Relaxed structures from a DFT study of SiOCH(CH2N(CH3)2)(CH3) adsorbed on Ni/Si-terminated NiSi(111)

They can include metastable forms and reference structures, such as a clean host or a free molecule. Learned potentials proposed many of the starting structures, and made any amorphous part.

A slab (C5H12NNi42OSi49), relaxed in rev-vdW-DF2 with the first 51 atoms held:
110
Lattice="12.2077 0 0 -3.6401 9.4845 0 0 0 25" pbc="T T F"
Si 10.925 0.632 6
Si 5.643 3.794 6
Si 0.36 6.955 6
Ni 10.224 2.833 6.214
Ni 4.942 5.995 6.214
Ni -0.341 9.156 6.214
Si 5.426 0.475 6.349
Si 0.144 3.637 6.349
Si 7.069 6.798 6.349
Si 1.746 1.488 6.425
Si 8.671 4.65 6.425
Si 3.389 7.811 6.425
Ni 3.874 2.291 6.56
Ni -1.409 5.453 6.56
Ni 5.516 8.614 6.56
Si 8.455 1.331 6.774
Si 3.172 4.492 6.774
Si -2.11 7.654 6.774
Ni 6.365 2.25 7.511
Ni 1.083 5.412 7.511
Ni 8.008 8.573 7.511
Ni -0.119 1.743 7.78
Ni 6.806 4.905 7.78
Ni 1.523 8.066 7.78
Si 9.998 2.662 8.517
Si 4.716 5.824 8.517
Si -0.567 8.985 8.517
Ni 2.372 1.702 8.731
Ni 9.297 4.863 8.731
Ni 4.015 8.025 8.731
Si 6.102 0.357 8.942
Si 4.499 2.505 8.866
Si 0.82 3.518 8.942
Si -0.783 5.667 8.866
Si 7.745 6.68 8.942
Si 6.142 8.828 8.866
Ni 8.229 1.16 9.077
Ni 2.947 4.321 9.077
Ni -2.336 7.483 9.077
Si 0.603 0.2 9.291
Si 7.528 3.361 9.291
Si 2.246 6.522 9.291
Ni 10.721 1.119 10.028
Ni 5.438 4.28 10.028
Ni 0.156 7.441 10.028
Ni 4.236 0.612 10.296
Ni -1.046 3.773 10.296
Ni 5.879 6.934 10.296
Si 2.147 1.531 11.033
Si 9.072 4.692 11.033
Si 3.789 7.854 11.033
Ni 6.729 0.56 11.229
Ni 8.36 6.891 11.229
Ni 1.441 3.73 11.253
Si 8.848 1.346 11.397
Si 3.584 4.519 11.427
Si -1.706 7.672 11.423
Si 6.803 8.713 11.442
Si 5.182 2.368 11.476
Si -0.132 5.53 11.495
Ni 0.375 0.01 11.578
Ni 7.312 3.196 11.632
Ni 2.012 6.333 11.585
Si -0.293 2.229 11.782
Si 6.604 5.388 11.764
Si 1.326 8.55 11.792
Ni 9.816 3.118 12.484
Ni -0.78 9.466 12.524
Ni 4.478 6.303 12.608
Ni 3.308 2.591 12.846
Ni -2.011 5.772 12.903
Ni 4.943 8.925 12.852
Si 8.136 6.702 13.527
Si 6.542 0.239 13.607
Si 1.275 3.425 13.644
Ni 5.714 2.48 13.726
Ni 0.423 5.638 13.714
Ni 7.383 8.85 13.692
Si 0.967 0.04 13.938
Si 9.551 1.236 13.944
Ni 6.449 4.983 13.946
Si 2.55 6.31 13.927
Ni -0.477 1.862 13.979
Si 7.862 2.964 14.03
Si 4.236 4.356 14.015
Si -1.022 7.595 14.03
Ni 1.169 8.159 13.987
Si 4.179 0.874 14.265
Si -1.129 4.047 14.339
Si 5.821 7.259 14.259
Si 8.926 4.874 14.921
H 4.372 9.144 16.161
H 6.649 5.088 16.277
N 5.615 7.432 16.336
H 9.757 0.011 16.384
O 8.677 5.483 16.479
H 3.564 6.941 16.485
H 7.702 7.706 16.484
H 4.657 5.535 16.568
C 5.287 8.843 16.687
C 4.523 6.578 16.879
C 7.339 5.62 16.971
C 6.935 7.107 16.997
H 5.135 8.915 17.776
H 4.518 6.65 17.979
H 6.858 7.464 18.04
H 7.542 3.893 18.248
C 7.27 4.953 18.337
H 6.258 5.021 18.762
H 7.977 5.437 19.029

A slab (C5H12NNi42OSi49), relaxed in rev-vdW-DF2 with the first 51 atoms held:
110
Lattice="12.2077 0 0 -3.6401 9.4845 0 0 0 25" pbc="T T F"
Si 10.925 0.632 6
Si 5.643 3.794 6
Si 0.36 6.955 6
Ni 10.224 2.833 6.214
Ni 4.942 5.995 6.214
Ni -0.341 9.156 6.214
Si 5.426 0.475 6.349
Si 0.144 3.637 6.349
Si 7.069 6.798 6.349
Si 1.746 1.488 6.425
Si 8.671 4.65 6.425
Si 3.389 7.811 6.425
Ni 3.874 2.291 6.56
Ni -1.409 5.453 6.56
Ni 5.516 8.614 6.56
Si 8.455 1.331 6.774
Si 3.172 4.492 6.774
Si -2.11 7.654 6.774
Ni 6.365 2.25 7.511
Ni 1.083 5.412 7.511
Ni 8.008 8.573 7.511
Ni -0.119 1.743 7.78
Ni 6.806 4.905 7.78
Ni 1.523 8.066 7.78
Si 9.998 2.662 8.517
Si 4.716 5.824 8.517
Si -0.567 8.985 8.517
Ni 2.372 1.702 8.731
Ni 9.297 4.863 8.731
Ni 4.015 8.025 8.731
Si 6.102 0.357 8.942
Si 4.499 2.505 8.866
Si 0.82 3.518 8.942
Si -0.783 5.667 8.866
Si 7.745 6.68 8.942
Si 6.142 8.828 8.866
Ni 8.229 1.16 9.077
Ni 2.947 4.321 9.077
Ni -2.336 7.483 9.077
Si 0.603 0.2 9.291
Si 7.528 3.361 9.291
Si 2.246 6.522 9.291
Ni 10.721 1.119 10.028
Ni 5.438 4.28 10.028
Ni 0.156 7.441 10.028
Ni 4.236 0.612 10.296
Ni -1.046 3.773 10.296
Ni 5.879 6.934 10.296
Si 2.147 1.531 11.033
Si 9.072 4.692 11.033
Si 3.789 7.854 11.033
Ni 6.72 0.566 11.22
Ni 1.445 3.722 11.236
Ni 8.369 6.89 11.253
Si 8.861 1.346 11.424
Si 5.157 2.39 11.441
Si 3.563 4.5 11.403
Si -1.696 7.68 11.432
Si -0.102 5.53 11.479
Si 6.79 8.689 11.497
Ni 0.366 0.005 11.577
Ni 7.302 3.169 11.571
Ni 2.03 6.356 11.63
Si -0.313 2.226 11.79
Si 6.633 5.389 11.782
Si 1.318 8.547 11.767
Ni 9.787 3.142 12.52
Ni 4.53 6.271 12.476
Ni -0.801 9.468 12.606
Ni 3.3 2.603 12.87
Ni -1.974 5.761 12.854
Ni 4.912 8.931 12.905
Si 6.49 0.382 13.505
Si 1.262 3.397 13.625
Si 8.193 6.585 13.646
Ni 5.748 2.535 13.68
Ni 0.433 5.642 13.728
Ni 7.337 8.795 13.72
Si 7.899 3.217 13.927
Si -2.743 9.455 13.903
Si 9.538 1.275 14.037
Ni -0.476 1.831 13.982
Si 4.263 4.4 13.964
Ni 6.441 5.025 13.979
Si 2.579 6.136 14.042
Si -1.035 7.528 14.036
Ni 1.177 8.147 13.957
Si 4.197 0.937 14.264
Si -1.102 4.033 14.258
Si 5.774 7.2 14.328
Si 3.621 8.069 14.935
H 6.6 1.175 16.066
H 1.916 1.349 16.246
N 4.02 1.071 16.347
H 3.492 3.12 16.388
H -1.193 9.129 16.425
H 5.241 2.813 16.515
O 3.532 8.706 16.488
H 1.108 8.6 16.601
C 2.636 0.681 16.738
C 4.252 2.459 16.828
C 6.47 0.416 16.862
C 4.964 0.11 17.023
H 2.531 0.761 17.832
H 4.165 2.479 17.927
H 8.174 1.139 17.967
H 4.687 0.099 18.093
C 7.11 0.929 18.142
H 6.623 1.854 18.484
H 7.027 0.172 18.937

A slab (C5H12NNi42OSi49), relaxed in rev-vdW-DF2 with the first 51 atoms held:
110
Lattice="12.2077 0 0 -3.6401 9.4845 0 0 0 25" pbc="T T F"
Si 10.925 0.632 6
Si 5.643 3.794 6
Si 0.36 6.955 6
Ni 10.224 2.833 6.214
Ni 4.942 5.995 6.214
Ni -0.341 9.156 6.214
Si 5.426 0.475 6.349
Si 0.144 3.637 6.349
Si 7.069 6.798 6.349
Si 1.746 1.488 6.425
Si 8.671 4.65 6.425
Si 3.389 7.811 6.425
Ni 3.874 2.291 6.56
Ni -1.409 5.453 6.56
Ni 5.516 8.614 6.56
Si 8.455 1.331 6.774
Si 3.172 4.492 6.774
Si -2.11 7.654 6.774
Ni 6.365 2.25 7.511
Ni 1.083 5.412 7.511
Ni 8.008 8.573 7.511
Ni -0.119 1.743 7.78
Ni 6.806 4.905 7.78
Ni 1.523 8.066 7.78
Si 9.998 2.662 8.517
Si 4.716 5.824 8.517
Si -0.567 8.985 8.517
Ni 2.372 1.702 8.731
Ni 9.297 4.863 8.731
Ni 4.015 8.025 8.731
Si 6.102 0.357 8.942
Si 4.499 2.505 8.866
Si 0.82 3.518 8.942
Si -0.783 5.667 8.866
Si 7.745 6.68 8.942
Si 6.142 8.828 8.866
Ni 8.229 1.16 9.077
Ni 2.947 4.321 9.077
Ni -2.336 7.483 9.077
Si 0.603 0.2 9.291
Si 7.528 3.361 9.291
Si 2.246 6.522 9.291
Ni 10.721 1.119 10.028
Ni 5.438 4.28 10.028
Ni 0.156 7.441 10.028
Ni 4.236 0.612 10.296
Ni -1.046 3.773 10.296
Ni 5.879 6.934 10.296
Si 2.147 1.531 11.033
Si 9.072 4.692 11.033
Si 3.789 7.854 11.033
Ni 6.731 0.56 11.226
Ni 8.365 6.893 11.227
Ni 1.437 3.726 11.255
Si 8.851 1.344 11.408
Si 3.58 4.518 11.428
Si -1.701 7.678 11.415
Si 6.802 8.715 11.437
Si 5.176 2.367 11.478
Si -0.12 5.532 11.494
Ni 0.376 0.01 11.568
Ni 7.309 3.194 11.626
Ni 2.018 6.336 11.6
Si 6.61 5.39 11.746
Si -0.304 2.227 11.796
Si 1.329 8.552 11.792
Ni 9.805 3.119 12.499
Ni -0.779 9.472 12.522
Ni 4.473 6.299 12.617
Ni 3.294 2.592 12.848
Ni -2.003 5.774 12.87
Ni 4.948 8.922 12.858
Si 8.165 6.718 13.523
Si 6.545 0.247 13.604
Si 1.251 3.443 13.648
Ni 5.704 2.477 13.726
Ni 0.404 5.645 13.729
Ni 7.39 8.868 13.677
Si 0.972 0.095 13.913
Ni 6.453 4.957 13.905
Si 9.539 1.232 13.985
Ni -0.5 1.894 14.002
Si 7.854 2.967 14.021
Si 4.231 4.35 14.008
Si 2.545 6.304 13.969
Si -1.024 7.604 14.007
Ni 1.172 8.162 13.987
Si 5.869 7.225 14.236
Si 4.176 0.873 14.274
Si -1.21 4.085 14.362
Si 8.789 4.915 14.984
H 7.721 8.206 16.077
H 3.948 8.312 16.212
N 5.822 7.312 16.329
H 5.374 9.394 16.298
O 8.257 5.336 16.519
H 4.226 5.949 16.587
H 5.854 5.214 16.686
C 4.933 8.462 16.677
H -2.253 7.473 16.772
C 7.21 7.617 16.858
C 5.251 6.088 16.956
C 8.117 6.473 17.36
C 9.484 7.073 17.686
H 7.077 8.279 17.731
H 4.829 8.521 17.772
H 5.231 6.217 18.05
H -2.071 6.293 18.101
H 7.676 6.07 18.289
H -2.807 7.89 18.417

A slab (C5H12NNi42OSi49), relaxed in rev-vdW-DF2 with the first 51 atoms held:
110
Lattice="12.2077 0 0 -3.6401 9.4845 0 0 0 25" pbc="T T F"
Si 10.925 0.632 6
Si 5.643 3.794 6
Si 0.36 6.955 6
Ni 10.224 2.833 6.214
Ni 4.942 5.995 6.214
Ni -0.341 9.156 6.214
Si 5.426 0.475 6.349
Si 0.144 3.637 6.349
Si 7.069 6.798 6.349
Si 1.746 1.488 6.425
Si 8.671 4.65 6.425
Si 3.389 7.811 6.425
Ni 3.874 2.291 6.56
Ni -1.409 5.453 6.56
Ni 5.516 8.614 6.56
Si 8.455 1.331 6.774
Si 3.172 4.492 6.774
Si -2.11 7.654 6.774
Ni 6.365 2.25 7.511
Ni 1.083 5.412 7.511
Ni 8.008 8.573 7.511
Ni -0.119 1.743 7.78
Ni 6.806 4.905 7.78
Ni 1.523 8.066 7.78
Si 9.998 2.662 8.517
Si 4.716 5.824 8.517
Si -0.567 8.985 8.517
Ni 2.372 1.702 8.731
Ni 9.297 4.863 8.731
Ni 4.015 8.025 8.731
Si 6.102 0.357 8.942
Si 4.499 2.505 8.866
Si 0.82 3.518 8.942
Si -0.783 5.667 8.866
Si 7.745 6.68 8.942
Si 6.142 8.828 8.866
Ni 8.229 1.16 9.077
Ni 2.947 4.321 9.077
Ni -2.336 7.483 9.077
Si 0.603 0.2 9.291
Si 7.528 3.361 9.291
Si 2.246 6.522 9.291
Ni 10.721 1.119 10.028
Ni 5.438 4.28 10.028
Ni 0.156 7.441 10.028
Ni 4.236 0.612 10.296
Ni -1.046 3.773 10.296
Ni 5.879 6.934 10.296
Si 2.147 1.531 11.033
Si 9.072 4.692 11.033
Si 3.789 7.854 11.033
Ni 6.735 0.543 11.229
Ni 8.378 6.883 11.206
Ni 1.418 3.735 11.317
Si 8.878 1.352 11.437
Si 5.205 2.368 11.435
Si 3.573 4.505 11.437
Si -1.702 7.655 11.424
Si -0.109 5.548 11.461
Si 6.806 8.681 11.501
Ni 0.372 0.002 11.578
Ni 7.326 3.165 11.578
Ni 2.04 6.343 11.581
Si -0.349 2.2 11.756
Si 6.641 5.395 11.786
Si 1.3 8.552 11.792
Ni -0.821 9.463 12.54
Ni 9.78 3.156 12.611
Ni 4.517 6.291 12.552
Ni 3.333 2.555 12.766
Ni -1.948 5.77 12.917
Ni 4.914 8.927 12.866
Si 6.527 0.309 13.614
Si 1.257 3.206 13.634
Si 8.202 6.629 13.594
Ni 5.732 2.516 13.683
Ni 0.605 5.65 13.672
Ni 7.331 8.838 13.74
Si 2.716 6.901 13.835
Si 7.853 3.185 13.928
Si 0.894 0.039 13.95
Si 9.463 1.226 14.044
Ni -0.548 1.836 13.959
Si 4.355 4.336 14.019
Ni 6.487 5.032 13.987
Si -1.103 7.594 14.014
Ni 1.033 8.313 13.996
Si 4.142 0.994 14.276
Si -1.002 4.111 14.27
Si 5.823 7.21 14.327
Si 2.299 4.853 15.051
H 9.308 5.505 16.172
H -0.338 6.247 16.154
H 9.008 3.747 16.257
N -1.155 4.308 16.399
H 10.805 2.227 16.665
O 1.968 4.598 16.658
C 9.61 4.571 16.665
H 0.275 2.803 16.856
C -0.375 5.48 16.944
C -0.776 3.034 17.066
H 1.658 7.288 17.102
C 1.03 5.251 17.52
H 9.442 4.644 17.752
H -0.967 5.896 17.778
C 1.587 6.603 17.962
H -0.939 3.124 18.153
H 0.954 4.586 18.397
H 2.591 6.463 18.383
H 0.947 7.07 18.725
